Relaxed structures: amorphous SiO2/HfO2 with an oxide layer of 75% Tb and 25% Po

Each slab has the added oxide between SiO2 below and HfO2 above. Learned potentials melted, quenched and relaxed it. DFT then relaxed only its middle, for up to 12 steps.

A slab (Hf24O109Po2Si24Tb6), relaxed in r2SCAN:
165
Lattice="10.5 0 0 0 10.5 0 0 0 29" pbc="T T F"
O 7.79 6.24 5.086
O 4.939 6.402 5.138
O 10.41 6.859 5.077
O 6.233 4.165 5.312
O 9.533 4.225 5.417
O 0.733 9.463 5.448
O 2.525 7.428 5.461
O 2.498 0.951 5.627
Si 6.339 5.727 5.642
O 10.414 1.648 5.733
O 7.831 2.153 5.708
Si 9.263 5.832 5.669
Si 0.988 7.881 5.797
O 5.089 1.95 5.87
Si 1.001 0.464 6.074
Si 9.294 2.764 6.142
Si 6.422 2.822 6.179
Si 3.802 6.824 6.253
Si 3.625 1.691 6.538
O 2.949 3.075 7.025
O 6.349 5.993 7.248
O 4.55 7.909 7.219
O 3.467 5.588 7.287
O 9.305 6.053 7.293
O 0.857 7.606 7.399
O 1.061 4.887 7.636
O 0.977 0.293 7.68
O 7.126 8.416 7.723
O 3.947 0.714 7.772
O 9.174 3.035 7.766
O 6.599 3.22 7.766
Si 2.572 4.368 7.899
Si 0.24 6.236 8.029
Si 5.906 7.375 7.954
O 9.079 9.995 8.412
O 6.504 0.295 8.517
Si 7.905 3.385 8.743
Si 7.565 9.588 8.742
Si 4.98 0.716 9.024
Si 0.049 10.466 8.955
O 2.886 4.044 9.446
O 8.076 4.815 9.521
O 5.648 7.131 9.524
O 4.757 2.211 9.616
O 0.123 6.447 9.608
O 0.778 9.262 9.769
O 7.863 2.271 9.902
O 10.489 1.175 10.039
O 4.549 10.089 10.122
O 7.446 8.935 10.254
Si 3.512 2.885 10.425
O 2.441 1.678 10.676
Si 6.482 7.736 10.77
Si 8.157 5.167 11.103
Si 0.431 6.302 11.194
Si 0.957 1.466 11.331
Si 1.217 9.035 11.289
O 2.779 8.605 11.427
Si 7.459 2.239 11.466
O 1.864 5.774 11.535
O 7.279 6.501 11.451
Si 4.204 9.424 11.546
O 9.627 5.467 11.74
O 6.034 1.655 11.775
O 5.352 8.251 11.826
O 3.923 3.521 11.852
O 7.547 3.883 11.894
O 0.282 7.834 11.903
O 1.063 10.442 12.142
O 8.568 1.436 12.32
O 0.605 2.609 12.347
Tb 3.617 5.543 12.765
O 4.082 10.319 12.873
Tb 4.88 2.053 13.534
Si 8.258 0.872 13.839
O 8.225 9.752 13.79
O 5.482 4.299 14.097
O 2.162 5.114 14.244
O 3.876 7.231 14.332
O 6.89 1.553 14.392
O 2.744 1.789 14.428
Tb 1.123 3.191 14.375
Tb 2.368 10.202 14.381
Po 7.451 4.391 14.515
Tb 9.281 8.051 14.476
O 7.73 6.412 14.646
O 9.526 1.446 14.744
Po 5.403 8.489 14.912
O 1.017 8.37 15.083
O 4.132 9.89 15.626
Hf 2.186 6.589 15.738
O 10.34 3.873 16.118
O 7.454 3.583 16.378
O 9.148 8.974 16.385
Hf 9.548 2.049 16.691
O 5.923 8.164 16.784
O 3.196 7.71 16.873
O 2.351 4.994 17.02
O 0.521 6.683 17.021
O 0.83 1.41 17.076
Hf 0.343 8.632 17.36
O 1.937 9.849 17.934
O 8.631 0.769 17.951
Hf 0.282 4.766 17.998
O 8.766 5.709 18.028
Hf 3.909 9.226 17.951
Tb 7.532 9.307 18.04
O 5.455 5.132 18.102
O 5.564 10.46 18.06
Hf 7.335 4.272 18.275
Hf 3.519 4.186 18.411
O 4.039 2.301 18.495
O 9.305 3.204 18.5
O 1.628 3.334 18.807
Hf 1.817 1.275 18.92
O 9.704 8.38 18.927
O 6.88 2.591 19.318
O 4.221 7.93 19.315
O 7.079 7.659 19.405
Hf 5.38 1.169 19.583
Hf 5.421 6.499 19.716
Hf 8.732 1.604 19.78
Hf 8.89 6.74 19.784
O 3.55 0.191 19.851
O 0.154 0.868 19.91
O 0.027 5.476 19.917
O 3.758 5.194 20.048
O 7.24 0.138 20.068
O 7.238 5.258 20.099
O 1.899 3.491 21.652
O 5.397 3.49 21.652
O 8.898 3.491 21.653
O 1.896 8.741 21.653
O 5.398 8.741 21.655
O 8.898 8.741 21.655
O 1.899 0.766 21.848
O 5.4 0.765 21.847
O 1.901 6.016 21.845
O 5.397 6.016 21.848
O 8.897 0.765 21.852
O 8.899 6.014 21.851
Hf 0.149 4.902 22.136
Hf 3.649 4.902 22.137
Hf 7.147 4.902 22.137
Hf 0.148 10.152 22.139
Hf 3.648 10.153 22.137
Hf 7.148 10.152 22.141
Hf 1.899 2.238 23.235
Hf 5.399 2.237 23.235
Hf 8.898 2.237 23.237
Hf 1.9 7.486 23.235
Hf 5.398 7.487 23.237
Hf 8.899 7.487 23.237
O 0.149 3.528 23.606
O 3.648 3.53 23.608
O 7.144 3.529 23.607
O 0.148 8.777 23.61
O 3.644 8.78 23.607
O 7.148 8.779 23.613
O 0.149 1.089 23.662
O 3.65 1.09 23.661
O 7.147 1.089 23.666
O 0.151 6.337 23.661
O 3.649 6.339 23.664
O 7.147 6.34 23.661

A slab (Hf24O109Po2Si24Tb6), relaxed in r2SCAN:
165
Lattice="10.5 0 0 0 10.5 0 0 0 29" pbc="T T F"
O 7.074 5.351 5.098
O 8.519 3.264 5.168
O 4.987 6.878 5.257
O 9.658 9.838 5.289
O 0.181 1.954 5.437
O 0.359 4.674 5.449
O 5.812 2.971 5.536
O 2.232 6.563 5.527
O 10.15 7.222 5.46
O 7.643 7.976 5.538
O 3.707 4.437 5.572
Si 6.57 6.749 5.748
Si 7.146 3.866 5.766
Si 9.993 3.36 5.86
Si 3.713 6.039 5.92
Si 0.732 6.16 6.029
Si 9.18 8.419 5.965
Si 0.029 0.477 6.088
O 3.584 1.677 6.181
Si 4.358 3.107 6.269
O 1.559 10.446 6.297
Si 2.772 0.63 7.139
O 6.54 6.491 7.336
O 7.267 3.893 7.391
O 9.779 0.637 7.533
O 9.819 3.483 7.471
O 3.912 6.239 7.524
O 9.44 8.628 7.584
O 0.684 6.24 7.659
O 3.672 9.899 7.741
O 4.418 3.445 7.84
Si 8.556 4.02 8.345
Si 5.299 6.483 8.348
O 2.139 1.494 8.367
Si 9.726 9.904 8.609
O 8.817 5.601 8.668
O 5.179 8.005 8.925
Si 10.429 5.846 9.064
Si 4.394 9.395 9.156
Si 4.757 3.852 9.365
O 5.484 5.311 9.431
O 0.675 9.959 9.353
O 5.352 0.141 9.571
Si 1.291 0.949 9.61
O 8.53 9.895 9.658
O 8.467 3.24 9.75
O 5.766 2.731 9.944
O 0.27 4.44 9.901
O 0.065 1.824 10.112
O 0.444 6.917 10.173
O 3.461 3.944 10.326
Si 9.899 3.218 10.537
O 3.495 9.119 10.497
Si 5.703 1.293 10.645
O 2.446 1.021 10.675
Si 7.943 9.927 11.159
O 7.15 0.896 11.264
O 7.085 8.701 11.629
Si 0.985 6.733 11.727
O 4.682 1.417 11.91
Si 3.149 4.311 11.901
O 2.062 5.519 11.902
Si 3.06 1.438 12.066
O 9.67 3.158 12.141
Si 3.154 9.042 12.081
O 1.773 8.171 12.154
O 9.159 10.26 12.237
O 2.516 2.887 12.509
O 4.449 4.659 12.75
O 10.31 6.77 12.775
O 2.725 0.028 12.85
O 4.271 8.613 13.124
Po 8.794 1.591 13.247
Tb 6.533 8.288 13.696
Tb 10.499 8.717 13.858
O 10.378 0.915 14.172
Po 6.061 4.485 14.275
O 6.27 10.386 14.339
O 5.659 6.38 14.543
O 8.546 8.096 14.528
Tb 3.857 10.21 14.956
O 2.846 1.748 15.293
O 7.63 2.022 15.292
O 1.536 9.806 15.352
O 0.661 7.425 15.6
Si 6.737 0.67 15.708
O 4.686 4.141 15.683
O 7.704 4.68 15.677
Hf 0.955 1.22 15.944
Tb 3.598 6.299 15.977
Tb 9.067 6.51 15.988
O 4.207 8.42 16.078
O 5.243 1.12 16.247
O 10.31 2.873 16.231
O 7.769 10.259 16.526
Hf 3.818 2.673 16.852
Hf 8.397 3.207 16.982
Hf 1.094 8.732 17.12
O 7.403 7.186 17.25
O 10.489 0.099 17.448
O 2.658 4.495 17.478
O 1.992 2.027 17.577
O 9.707 5.025 17.651
O 4.67 6.418 17.713
O 2.766 10.004 17.765
O 2.342 7.383 17.916
O 9.905 7.876 17.92
O 6.965 2.253 18.02
Hf 8.014 8.876 18.044
Hf 0.79 3.648 18.243
Hf 4.235 8.639 18.19
O 6.063 9.543 18.267
O 9.484 2.632 18.615
O 4.353 1.975 18.686
Hf 6.101 0.869 19.221
Tb 6.267 6.215 19.245
Hf 2.662 0.888 19.346
Hf 3.093 5.938 19.285
Hf 10.004 0.896 19.388
Hf 9.493 6.252 19.393
O 8.12 10.491 19.595
O 1.011 5.172 19.664
O 8.05 7.644 19.721
O 1.115 2.268 19.784
O 4.545 4.753 19.841
O 8.075 4.947 19.768
O 4.316 7.505 19.827
O 1.044 10.101 19.832
O 4.362 10.239 19.845
O 2.767 0.827 21.459
O 6.272 0.824 21.458
O 9.77 0.827 21.462
O 2.767 6.078 21.46
O 6.271 6.075 21.455
O 9.773 6.075 21.456
O 6.27 3.547 21.648
O 2.77 3.549 21.655
O 9.771 3.547 21.657
O 2.769 8.8 21.657
O 6.271 8.796 21.651
O 9.769 8.799 21.652
Hf 1.021 4.664 21.944
Hf 4.52 4.663 21.939
Hf 8.021 4.662 21.938
Hf 1.018 9.914 21.944
Hf 4.521 9.912 21.941
Hf 8.02 9.914 21.942
Hf 2.77 2.076 23.044
Hf 6.27 2.076 23.041
Hf 9.769 2.076 23.048
Hf 2.769 7.326 23.045
Hf 6.271 7.325 23.041
Hf 9.769 7.325 23.041
O 1.02 0.781 23.419
O 4.519 0.78 23.413
O 8.02 0.781 23.418
O 1.018 6.031 23.418
O 4.522 6.029 23.414
O 8.021 6.031 23.411
O 1.02 3.224 23.471
O 4.521 3.222 23.466
O 8.016 3.224 23.468
O 1.017 8.474 23.469
O 4.521 8.471 23.468
O 8.019 8.473 23.469

A slab (Hf24O109Po2Si24Tb6), relaxed in r2SCAN:
165
Lattice="10.5 0 0 0 10.5 0 0 0 29" pbc="T T F"
O 1.726 0.815 5.128
O 8.563 4.352 5.181
O 9.904 9.843 5.249
O 4.494 1.259 5.327
O 8.873 7.211 5.261
O 7.326 1.817 5.452
O 9.898 2.016 5.486
O 2.766 3.223 5.509
O 5.592 3.574 5.733
Si 0.227 0.651 5.79
Si 2.967 1.622 5.82
Si 8.208 5.837 5.837
O 6.58 5.995 5.79
Si 8.563 2.838 5.867
Si 5.797 2.002 5.995
O 1.761 5.754 6.014
Si 9.53 8.482 6.076
Si 2.728 4.519 6.463
Si 5.654 4.928 6.598
O 0.451 7.987 6.63
O 4.114 5.325 6.724
Si 1.43 6.865 7.165
O 8.553 8.902 7.29
O 0.432 0.506 7.406
O 2.876 1.287 7.414
O 8.64 5.703 7.408
O 8.455 3.114 7.481
O 5.712 1.647 7.565
O 2.737 7.598 7.795
O 2.188 3.916 7.878
O 6.353 4.644 8.045
Si 7.969 4.474 8.255
Si 1.719 0.686 8.389
O 0.811 6.047 8.417
O 6.681 10.021 8.708
Si 8.082 9.222 8.787
Si 6.363 1.107 8.923
O 2.094 9.675 8.889
Si 1.338 4.657 9.044
Si 3.088 8.442 9.191
O 9.114 10.336 9.398
O 7.455 2.011 9.641
O 10.472 3.98 9.609
O 8.19 7.913 9.723
O 4.404 9.276 9.687
O 0.942 1.044 9.809
O 8.038 4.654 9.867
O 5.135 1.28 9.999
O 2.298 4.704 10.294
Si 10.263 0.074 10.501
O 3.053 7.383 10.455
Si 9.465 4.659 10.677
Si 4.702 10.414 10.833
O 9.775 6.216 11.017
Si 9.15 7.726 11.028
O 10.258 8.95 11.111
Tb 6.591 2.856 11.384
O 3.362 0.48 11.573
O 5.545 7.237 11.688
O 9.937 0.961 11.806
Si 3.925 7.003 11.811
O 5.917 10.083 11.803
O 9.161 3.626 11.876
Si 2.39 4.582 11.905
O 3.876 5.337 12.057
O 2.405 3.002 12.253
O 8.12 7.724 12.319
Si 3.379 1.74 12.631
Si 9.344 2.184 12.705
O 4.856 2.444 12.659
O 1.34 5.417 12.748
O 7.765 1.761 12.841
Si 6.671 7.094 12.855
O 3.358 7.682 13.133
O 6.701 5.453 13.208
Tb 7.204 10.162 13.559
O 2.857 1.096 14.005
O 10.06 2.412 14.082
Tb 1.631 6.995 14.25
O 6.446 8.007 14.163
Po 5.15 4.551 14.3
O 0.994 9.126 14.897
O 8.961 10.161 15.033
O 5.746 0.062 15.108
O 6.271 3.106 15.087
Hf 2.293 0.077 15.575
O 2.354 5.571 15.754
O 5.177 5.848 15.826
O 10.306 6.772 15.843
Tb 9.519 1.693 16.026
Hf 9.842 8.727 16.127
Tb 5.553 8.568 16.17
Hf 5.67 1.634 16.333
O 3.328 9.033 16.388
O 3.677 1.358 16.603
O 1.103 1.23 16.754
O 7.506 1.204 16.946
O 9.951 3.664 17.101
Hf 0.658 5.408 17.122
Hf 3.728 5.358 17.331
O 8.027 8.772 17.287
O 4.848 3.541 17.47
O 0.579 9.2 17.618
O 2.1 4.027 17.805
O 4.572 7.28 17.768
O 5.615 10.286 17.967
Hf 2.546 2.122 18.137
O 2.014 6.581 18.113
Hf 2.649 8.463 18.325
O 7.429 3.598 18.415
O 9.382 1.255 18.581
Hf 7.682 10.432 18.576
O 2.717 0.039 18.725
O 9.919 5.635 18.787
Po 9.297 3.434 19.026
Hf 5.633 3.595 19.357
O 4.361 5.249 19.353
Hf 0.454 10.468 19.37
O 4.073 2.128 19.525
Hf 5.391 7.058 19.595
O 9.199 9.486 19.621
Hf 4.618 0.171 19.656
Tb 8.98 7.368 19.748
O 1.261 1.822 19.831
O 4.067 8.655 19.837
O 6.568 1.458 19.898
O 6.828 8.551 19.913
O 6.822 5.552 20.013
O 1.353 8.742 20.02
O 0.126 0.044 21.605
O 5.375 0.045 21.61
O 0.129 3.544 21.603
O 5.378 3.544 21.61
O 0.127 7.046 21.605
O 5.376 7.047 21.61
O 2.654 0.045 21.804
O 7.903 0.046 21.807
O 2.657 3.545 21.803
O 7.906 3.546 21.807
O 2.655 7.045 21.804
O 7.904 7.048 21.808
Hf 1.543 1.796 22.087
Hf 6.792 1.796 22.095
Hf 1.544 5.293 22.088
Hf 6.794 5.296 22.094
Hf 1.542 8.795 22.088
Hf 6.79 8.797 22.097
Hf 4.126 0.045 23.195
Hf 9.38 0.045 23.191
Hf 4.129 3.544 23.194
Hf 9.381 3.545 23.191
Hf 4.127 7.044 23.194
Hf 9.38 7.046 23.191
O 0.174 1.796 23.559
O 2.982 1.796 23.617
O 5.423 1.795 23.567
O 8.234 1.796 23.62
O 0.175 5.293 23.559
O 2.983 5.295 23.618
O 5.424 5.295 23.564
O 8.236 5.298 23.619
O 0.175 8.796 23.562
O 2.982 8.795 23.616
O 5.423 8.795 23.569
O 8.235 8.797 23.62

A slab (Hf24O109Po2Si24Tb6), relaxed in r2SCAN:
165
Lattice="10.5 0 0 0 10.5 0 0 0 29" pbc="T T F"
O 9.453 1.031 5.105
O 2.692 1.472 5.118
O 0.976 9.902 5.097
O 3.265 4.152 5.34
O 9.105 8.671 5.304
O 3.424 9.337 5.29
O 4.354 6.725 5.363
O 8.498 3.562 5.487
Si 9.963 10.041 5.617
O 0.69 3.065 5.736
Si 2.359 10.477 5.712
O 5.934 4.643 5.775
O 8.193 6.123 5.831
Si 9.647 2.476 5.9
Si 2.338 2.895 5.868
Si 4.397 5.188 5.978
Si 4.208 8.184 6.11
Si 7.524 4.675 6.215
Si 8.807 7.499 6.437
O 5.645 8.907 6.389
O 9.979 10.101 7.239
O 2.252 0.192 7.344
O 10.143 7.243 7.3
O 2.799 2.696 7.424
O 9.347 2.107 7.463
O 3.961 5.355 7.547
O 3.351 7.867 7.463
O 7.769 8.031 7.544
O 7.481 0.161 7.591
Si 6.704 9.219 7.574
O 7.533 4.379 7.802
Si 9.003 0.622 8.02
Si 2.952 1.328 8.289
Si 3.072 6.487 8.299
O 1.5 6.109 8.432
O 4.458 0.77 8.553
Si 0.33 7.159 8.779
O 5.929 9.163 9.015
Si 7.26 4.025 9.306
O 6.748 2.52 9.519
O 1.191 8.344 9.545
O 9.214 0.49 9.597
Si 4.91 10.211 9.716
O 2.348 1.6 9.764
O 3.441 6.88 9.835
O 9.719 6.664 9.87
O 8.735 4.196 9.972
O 6.232 5.054 10.059
O 3.582 9.45 10.245
Si 2.602 8.174 10.415
Si 9.244 5.453 10.825
O 4.556 2.682 10.92
O 5.607 0.491 10.982
Si 6.203 2.123 11.024
Si 9.173 0.978 11.126
Si 3.047 2.2 11.121
O 10.218 2.22 11.331
O 2.075 3.399 11.623
O 7.707 1.425 11.656
O 10.472 4.935 11.741
Si 6.396 5.029 11.697
O 7.939 5.808 11.783
O 2.292 7.935 11.981
Si 0.523 3.4 12.087
O 6.52 3.46 12.092
O 9.681 10.285 12.138
O 3.051 1.037 12.267
O 5.553 6.005 12.638
O 5.536 8.622 13.087
O 9.626 7.282 13.336
Tb 7.44 7.514 13.301
Tb 3.898 7.385 13.533
Tb 0.667 8.722 13.472
O 0.299 3.375 13.658
Tb 5.44 0.08 13.758
Si 2.601 0.663 13.787
O 1.035 0.565 13.944
O 3.23 9.686 14.037
O 7.579 10.066 14
Po 9.347 0.859 14.069
Tb 10.296 5.417 14.395
O 3.487 1.717 14.678
O 1.647 7.049 14.683
O 7.882 5.484 14.792
O 9.764 9.695 15.117
O 5.429 3.662 15.532
O 2.78 4.809 15.585
O 7.275 7.836 15.563
O 8.226 1.277 15.908
O 9.652 3.98 16.016
O 4.326 7.356 15.95
O 5.699 10.44 15.985
Si 7.973 6.458 16.071
Hf 7.857 9.751 16.147
Po 3.686 3.148 16.223
Tb 7.481 3.276 16.273
O 9.547 6.687 16.398
Hf 2.497 6.699 16.455
O 7.054 5.988 17.388
O 1.569 8.299 17.534
O 1.233 2.438 17.603
O 9.119 9.002 17.722
O 6.147 1.967 17.811
Hf 10.37 3.875 17.795
O 1.253 5.578 17.761
Hf 5.322 7.402 17.792
O 6.625 9.122 17.847
Hf 5.193 0.19 17.937
O 8.573 3.117 18.259
O 3.759 6.251 18.263
Hf 10.232 7.339 18.266
O 3.314 0.674 18.427
O 4.192 8.86 18.624
O 9.473 5.466 18.78
O 3.431 3.63 19.113
Hf 2.293 9.187 19.235
Hf 2.126 2.062 19.301
Hf 7.384 2.048 19.422
Hf 2.434 5.284 19.444
Hf 7.925 9.306 19.447
O 8.726 0.566 19.498
Hf 7.643 5.679 19.489
O 6.222 7.157 19.725
O 6.167 0.276 19.838
O 8.859 7.53 19.787
O 1.199 0.26 19.873
O 0.953 3.828 19.875
O 6.607 3.957 19.919
O 1.261 7.396 19.856
O 2.264 2.1 21.526
O 7.515 2.099 21.527
O 2.264 5.593 21.524
O 7.513 5.595 21.529
O 2.262 9.098 21.521
O 7.512 9.097 21.526
O 4.986 2.094 21.715
O 10.236 2.102 21.722
O 4.986 5.591 21.721
O 10.234 5.597 21.72
O 4.984 9.093 21.718
O 10.235 9.098 21.722
Hf 0.85 0.35 22.008
Hf 6.101 0.345 22.008
Hf 0.854 3.85 22.01
Hf 6.104 3.844 22.009
Hf 0.849 7.347 22.005
Hf 6.1 7.343 22.009
Hf 3.518 2.093 23.109
Hf 8.767 2.099 23.113
Hf 3.515 5.591 23.11
Hf 8.766 5.596 23.113
Hf 3.513 9.092 23.107
Hf 8.763 9.096 23.112
O 2.22 0.345 23.481
O 4.662 0.343 23.531
O 7.47 0.347 23.484
O 9.911 0.349 23.533
O 2.223 3.848 23.485
O 4.665 3.84 23.534
O 7.472 3.847 23.485
O 9.915 3.85 23.538
O 2.219 7.348 23.477
O 4.66 7.341 23.533
O 7.468 7.35 23.484
O 9.911 7.346 23.534

A slab (Hf24O109Po2Si24Tb6), relaxed in r2SCAN:
165
Lattice="10.5 0 0 0 10.5 0 0 0 29" pbc="T T F"
O 9.097 1.572 5.034
O 8.231 4.339 5.123
O 7.171 6.848 5.124
O 8.261 9.441 5.18
O 0.413 10.182 5.423
Si 9.341 0.075 5.685
Si 8.939 3.014 5.826
O 5.529 4.785 5.795
Si 7.1 5.345 5.804
Si 7.196 8.347 5.812
O 5.653 8.899 5.83
O 3.192 10.084 5.775
O 5.599 0.946 6.008
O 2.897 3.779 6.247
O 10.487 3.394 6.337
Si 4.717 10.113 6.395
Si 1.708 10.411 6.407
O 1.726 1.472 6.846
O 7.702 2.66 6.85
Si 1.526 3.075 6.911
Si 4.393 4.19 6.853
Si 6.295 1.896 7.147
O 9.164 0.213 7.303
O 7.702 8.119 7.341
O 7.541 5.536 7.364
O 5.116 2.912 7.549
O 1.435 9.415 7.663
O 4.487 10.1 8.004
O 4.138 5.215 8.086
O 6.744 0.899 8.338
Si 7.386 6.855 8.308
O 1.603 3.578 8.444
Si 8.28 0.438 8.623
O 5.848 6.997 8.807
Si 1.469 9.338 9.297
O 9.086 1.577 9.414
Si 4.813 5.881 9.379
O 8.467 6.737 9.478
O 8.098 9.669 9.635
Si 4.331 10.209 9.619
O 1.149 7.801 9.699
O 2.941 9.48 9.917
O 0.552 0.02 9.966
Si 1.584 3.803 10.036
O 5.707 4.796 10.231
O 3.608 6.558 10.187
O 4.184 1.15 10.348
O 5.52 9.389 10.32
O 1.306 5.334 10.446
Si 10.282 1.364 10.489
O 0.422 2.837 10.584
Si 2.034 6.778 10.614
O 2.949 3.358 10.784
Si 7.027 9.422 10.843
O 7.346 2.75 11.146
Si 8.472 6.803 11.092
Si 6.711 4.24 11.373
Si 3.326 1.915 11.522
O 7.36 7.97 11.51
O 8 5.287 11.577
O 9.816 7.148 11.837
O 7.175 0.128 11.916
O 9.523 1.222 11.95
O 2.002 1.234 12.122
O 2.172 7.334 12.11
Si 7.889 1.571 12.173
O 4.302 2.336 12.759
O 6.143 4.321 12.86
O 7.72 2.053 13.672
Si 2.218 7.374 13.723
Po 9.532 8.378 13.699
Po 4.044 4.135 13.788
Tb 0.957 1.411 14.034
Tb 8.17 4.651 14.047
O 0.649 7.177 14.246
O 2.981 8.653 14.281
O 2.862 6.021 14.353
O 8.458 6.805 14.471
O 0.345 9.869 14.528
O 2.341 3.376 14.752
O 5.627 9.692 15.001
O 10.046 3.944 15.106
O 6.3 5.552 15.094
O 2.678 0.855 15.226
Tb 7.108 0.83 15.533
O 8.317 9.241 15.519
O 4.874 3.475 15.67
Tb 6.63 7.792 15.718
Hf 3.788 9.706 15.753
O 9.295 1.229 15.88
Tb 1.209 5.445 15.929
O 7.527 3.387 15.985
Si 6.215 4.348 16.152
Hf 3.014 2.384 16.568
Tb 10.21 9.852 16.693
O 4.63 0.97 16.823
Hf 9.589 2.949 16.808
O 4.501 8.113 16.85
O 1.148 7.338 17.04
O 1.052 2.071 17.072
O 2.683 4.362 17.333
O 10.481 4.644 17.649
O 6.33 5.023 17.574
O 1.846 9.905 17.642
O 6.981 0.984 17.841
O 6.905 7.935 17.9
O 9.858 0.838 18.615
O 9.816 8.441 18.64
O 3.25 1.915 18.692
Hf 5.078 1.014 18.783
Hf 4.967 7.859 18.754
Hf 1.406 8.038 18.811
O 8.582 3.25 18.857
Hf 1.393 1.012 19.037
O 3.252 6.836 19.025
Hf 2.853 4.809 19.262
O 4.558 9.709 19.272
O 4.669 4.373 19.364
Hf 6.7 4.571 19.422
Hf 8.1 1.158 19.47
Hf 10.053 4.617 19.532
O 8.534 5.91 19.47
Hf 8.126 7.926 19.459
O 6.364 2.486 19.921
O 1.004 3.032 19.899
O 0.98 6.113 19.89
O 7.229 9.83 19.935
O 6.173 6.525 19.978
O 1.237 9.789 20.032
O 2.538 1.052 21.594
O 7.79 1.06 21.6
O 7.791 4.55 21.6
O 2.541 4.556 21.595
O 2.54 8.054 21.599
O 7.79 8.054 21.599
O 0.011 1.054 21.789
O 5.263 1.055 21.79
O 0.013 4.555 21.791
O 5.263 4.553 21.793
O 0.011 8.055 21.793
O 5.264 8.053 21.794
Hf 1.127 2.805 22.076
Hf 6.38 2.804 22.086
Hf 1.128 6.305 22.081
Hf 6.377 6.303 22.083
Hf 1.128 9.804 22.079
Hf 6.377 9.806 22.081
Hf 3.791 1.052 23.179
Hf 9.043 1.054 23.184
Hf 3.791 4.552 23.182
Hf 9.043 4.553 23.184
Hf 3.792 8.053 23.183
Hf 9.042 8.054 23.183
O 2.497 2.805 23.549
O 4.938 2.802 23.608
O 7.748 2.807 23.563
O 10.191 2.803 23.604
O 2.497 6.304 23.556
O 4.939 6.302 23.607
O 7.748 6.305 23.556
O 10.189 6.304 23.607
O 2.497 9.808 23.554
O 4.938 9.803 23.605
O 7.747 9.808 23.554
O 10.189 9.804 23.607
